Relaxed structures: R-3m Sb2Te3(0001) on I41/a BaMoO4(101)

5 cells of Sb2Te3(0001) on 2 of BaMoO4(101), with [10-10] along [11-1]; the film is strained by +1.5% and −4.2% in the plane and +1.6% along its normal. The learned potential PET-MAD placed the film on the substrate, for up to three pairs of terminations. DFT then relaxed up to 6 Å on each side of the interface, with the rest of the substrate held and the rest of the film rigid, and the same atoms of each slab alone.

The interface (16 Ba, 16 Mo, 64 O, 30 Sb and 45 Te atoms), relaxed in r2SCAN+rVV10:
171
Lattice="-2.7941 6.9035 0 -8.3823 -6.9035 0 0 0 64" pbc="T T F"
O -6.643 -0.126 6.763
O -1.054 -0.126 6.763
Ba -8.302 1.938 6.886
Ba -2.713 1.938 6.886
O -4.992 -2.453 7.061
O -2.198 4.451 7.061
O -7.763 -3.674 7.633
O -4.969 3.23 7.633
Mo -5.535 -0.971 7.835
Mo -2.741 5.932 7.835
O -9.715 0.104 8.097
O -4.127 0.104 8.097
O -6.934 1.824 9.084
O -1.345 1.824 9.084
Mo -8.382 -3.924 9.253
Mo -5.588 2.98 9.253
O -6.283 -1.331 9.413
O -3.488 5.572 9.413
O -9.041 -2.472 10.028
O -3.452 -2.472 10.028
O -7.056 -4.539 10.26
O -4.262 2.365 10.26
Ba -8.377 0.085 10.526
Ba -2.789 0.085 10.526
Ba -5.588 -2.768 11.798
Ba -2.794 4.136 11.798
O -6.887 1.877 12.041
O -1.299 1.877 12.041
O -10.484 -0.184 12.29
O -4.896 -0.184 12.29
O -7.69 -1.255 12.764
O -2.102 -1.255 12.764
Mo -8.382 -5.654 13.075
Mo -5.588 1.249 13.075
O -7.084 -4.467 13.307
O -4.29 2.437 13.307
O -9.681 -2.825 14.122
O -4.093 -2.825 14.122
Mo -8.382 -1.637 14.353
Mo -2.794 -1.637 14.353
O -6.28 0.867 14.665
O -0.692 0.867 14.665
O -9.074 -0.204 15.139
O -3.486 -0.204 15.139
O -7.084 -2.265 15.387
O -4.29 4.639 15.387
Ba -5.588 -4.524 15.63
Ba -2.794 2.38 15.63
Ba -5.588 -0.506 16.908
Ba -2.794 6.397 16.908
O -9.681 -2.765 17.151
O -4.093 -2.765 17.151
O -7.69 -4.826 17.4
O -4.896 2.078 17.4
O -7.69 1.007 17.874
O -2.102 1.007 17.874
Mo -8.382 -3.393 18.186
Mo -5.588 3.511 18.186
O -7.084 -2.205 18.417
O -4.29 4.699 18.417
O -9.681 -0.563 19.232
O -4.093 -0.563 19.232
Mo -8.382 0.625 19.463
Mo -2.794 0.625 19.463
O -9.074 -3.775 19.775
O -6.28 3.129 19.775
O -6.28 -4.846 20.249
O -3.486 2.058 20.249
O -7.084 -0.003 20.498
O -1.496 -0.003 20.498
Ba -5.588 -2.262 20.741
Ba -2.794 4.642 20.741
Ba -8.377 -5.103 22.011
Ba -5.59 1.789 22.005
O -9.743 -0.499 22.289
O -4.174 -0.525 22.341
O -7.694 -2.539 22.522
O -4.907 4.35 22.499
O -2.059 3.234 23.076
O -4.85 -3.68 23.174
Mo -8.401 -1.101 23.287
Mo -2.792 -1.118 23.289
O -1.492 0.09 23.425
O -7.093 0.095 23.455
O -7.023 -5.131 24.431
O -4.207 1.771 24.371
Mo -2.822 2.867 24.643
Mo -5.607 -4.082 24.735
O -9.01 -1.386 24.903
O -3.342 -1.39 24.93
O -3.415 4.337 25.399
O -6.131 -2.62 25.558
Ba -5.589 -0.081 25.569
Ba -0.096 -0.05 25.609
O -7.298 1.962 25.816
O -1.711 2.07 25.754
Te -3.211 0.632 28.629
Te -6.578 3.41 28.565
Te -7.691 -4.866 28.67
Te -7.191 -0.77 28.722
Te -2.658 4.745 28.676
Sb -2.302 -1.674 30.304
Sb -5.632 1.136 30.343
Sb -6.114 -3.018 30.373
Sb -9.6 -0.243 30.41
Sb -1.684 2.494 30.413
Te -8.557 -2.507 32.371
Te -4.655 -1.107 32.368
Te -0.755 0.255 32.396
Te -7.992 1.639 32.38
Te -4.092 3.024 32.382
Sb -7.588 -4.736 34.386
Sb -7.029 -0.593 34.386
Sb -3.117 0.787 34.386
Sb -6.47 3.549 34.386
Sb -2.558 4.929 34.386
Te -6.076 -2.873 36.111
Te -2.164 -1.492 36.111
Te -9.429 -0.112 36.111
Te -5.517 1.269 36.111
Te -1.605 2.65 36.111
Te -8.561 -2.517 39.203
Te -4.649 -1.136 39.203
Te -0.737 0.245 39.203
Te -8.002 1.625 39.203
Te -4.09 3.006 39.203
Sb -7.615 -4.79 40.926
Sb -7.056 -0.648 40.926
Sb -3.144 0.733 40.926
Sb -6.497 3.494 40.926
Sb -2.585 4.875 40.926
Te -6.108 -2.925 42.929
Te -2.196 -1.544 42.929
Te -9.461 -0.163 42.929
Te -5.549 1.218 42.929
Te -1.637 2.598 42.929
Sb -8.519 -2.434 44.932
Sb -4.607 -1.054 44.932
Sb -0.696 0.327 44.932
Sb -7.96 1.708 44.932
Sb -4.049 3.089 44.932
Te -7.566 -4.714 46.656
Te -7.007 -0.572 46.656
Te -3.096 0.809 46.656
Te -6.449 3.57 46.656
Te -2.537 4.951 46.656
Te -6.139 -2.977 49.748
Te -2.227 -1.596 49.748
Te -9.492 -0.215 49.748
Te -5.58 1.165 49.748
Te -1.668 2.546 49.748
Sb -8.546 -2.488 51.472
Sb -4.634 -1.108 51.472
Sb -0.723 0.273 51.472
Sb -7.987 1.654 51.472
Sb -4.076 3.034 51.472
Te -7.571 -4.723 53.468
Te -7.012 -0.581 53.468
Te -3.1 0.8 53.468
Te -6.453 3.562 53.468
Te -2.542 4.942 53.468
Sb -6.056 -2.822 55.469
Sb -2.144 -1.442 55.469
Sb -9.409 -0.061 55.469
Sb -5.497 1.32 55.469
Sb -1.586 2.701 55.469
Te -8.448 -2.324 57.185
Te -4.536 -0.943 57.185
Te -0.625 0.437 57.185
Te -7.889 1.818 57.185
Te -3.978 3.199 57.185

The strained slab of R-3m Sb2Te3(0001) alone (30 Sb and 45 Te atoms), relaxed in r2SCAN+rVV10:
75
Lattice="-2.7941 6.9035 0 -8.3823 -6.9035 0 0 0 43.2" pbc="T T F"
Te -7.676 -4.882 7.344
Te -7.117 -0.74 7.344
Te -3.206 0.641 7.344
Te -6.559 3.402 7.344
Te -2.647 4.783 7.344
Sb -6.159 -3.001 9.059
Sb -2.247 -1.62 9.059
Sb -9.511 -0.24 9.059
Sb -5.6 1.141 9.059
Sb -1.688 2.522 9.059
Te -8.553 -2.484 11.061
Te -4.641 -1.103 11.061
Te -0.73 0.278 11.061
Te -7.994 1.658 11.061
Te -4.083 3.039 11.061
Sb -7.583 -4.713 13.057
Sb -7.024 -0.57 13.057
Sb -3.113 0.81 13.057
Sb -6.466 3.572 13.057
Sb -2.554 4.952 13.057
Te -6.072 -2.85 14.782
Te -2.16 -1.47 14.782
Te -9.425 -0.089 14.782
Te -5.513 1.292 14.782
Te -1.601 2.673 14.782
Te -8.556 -2.494 17.874
Te -4.644 -1.113 17.874
Te -0.733 0.268 17.874
Te -7.998 1.648 17.874
Te -4.086 3.029 17.874
Sb -7.611 -4.767 19.597
Sb -7.052 -0.625 19.597
Sb -3.14 0.756 19.597
Sb -6.493 3.517 19.597
Sb -2.581 4.898 19.597
Te -6.103 -2.902 21.6
Te -2.192 -1.521 21.6
Te -9.456 -0.14 21.6
Te -5.545 1.24 21.6
Te -1.633 2.621 21.6
Sb -8.515 -2.412 23.603
Sb -4.603 -1.031 23.603
Sb -0.691 0.35 23.603
Sb -7.956 1.731 23.603
Sb -4.044 3.111 23.603
Te -7.562 -4.691 25.327
Te -7.003 -0.549 25.327
Te -3.091 0.832 25.327
Te -6.444 3.593 25.327
Te -2.532 4.974 25.327
Te -6.135 -2.954 28.42
Te -2.223 -1.573 28.42
Te -9.488 -0.193 28.42
Te -5.576 1.188 28.42
Te -1.664 2.569 28.42
Sb -8.542 -2.466 30.143
Sb -4.63 -1.085 30.143
Sb -0.718 0.296 30.143
Sb -7.983 1.676 30.143
Sb -4.071 3.057 30.143
Te -7.567 -4.7 32.139
Te -7.008 -0.558 32.139
Te -3.096 0.823 32.139
Te -6.449 3.584 32.139
Te -2.537 4.965 32.139
Sb -6.052 -2.8 34.141
Sb -2.14 -1.419 34.141
Sb -9.405 -0.038 34.141
Sb -5.493 1.343 34.141
Sb -1.581 2.723 34.141
Te -8.444 -2.301 35.856
Te -4.532 -0.92 35.856
Te -0.62 0.46 35.856
Te -7.885 1.841 35.856
Te -3.973 3.222 35.856
